Relaxed crystal structures

VWC2 (P63/mmc), relaxed in r2SCAN:
{"group": "P6_3/mmc", "cell": {"a": 2.958, "c": 10.211}, "sites": [["V", "2a", 0, 0, 0], ["W", "2c", "1/3", "2/3", 0.25], ["C", "4f", "1/3", "2/3", 0.6197]]}

VWC2 (P63/mmc), no spin, relaxed in r2SCAN:
{"group": "P6_3/mmc", "cell": {"a": 2.96, "c": 10.143}, "sites": [["V", "2a", 0, 0, 0], ["W", "2c", "1/3", "2/3", 0.25], ["C", "4f", "1/3", "2/3", 0.619]]}

TiCrC2 (P63/mmc), no spin, relaxed in r2SCAN:
{"group": "P6_3/mmc", "cell": {"a": 2.932, "c": 9.726}, "sites": [["Ti", "2a", 0, 0, 0], ["Cr", "2c", "1/3", "2/3", 0.25], ["C", "4f", "1/3", "2/3", 0.6329]]}

WSiC2 (P63/mmc), relaxed in r2SCAN:
{"group": "P6_3/mmc", "cell": {"a": 2.875, "c": 10.291}, "sites": [["Si", "2a", 0, 0, 0], ["W", "2c", "1/3", "2/3", 0.25], ["C", "4f", "1/3", "2/3", 0.6114]]}

TiWC2 (P63/mmc), relaxed in r2SCAN:
{"group": "P6_3/mmc", "cell": {"a": 2.997, "c": 20.917}, "sites": [["Ti", "4f", "1/3", "2/3", 0.5607], ["W", "4e", 0, 0, 0.1828], ["C", "2a", 0, 0, 0], ["C", "2c", "1/3", "2/3", 0.25], ["C", "4f", "1/3", "2/3", 0.1216]]}

TiWC2 (P63/mmc), relaxed in r2SCAN:
{"group": "P6_3/mmc", "cell": {"a": 2.99, "c": 31.597}, "sites": [["Ti", "2a", 0, 0, 0], ["Ti", "4f", "1/3", "2/3", 0.5802], ["W", "4f", "1/3", "2/3", 0.1608], ["W", "2c", "1/3", "2/3", 0.25], ["C", "4f", "1/3", "2/3", 0.0401], ["C", "4e", 0, 0, 0.1206], ["C", "4e", 0, 0, 0.2062]]}
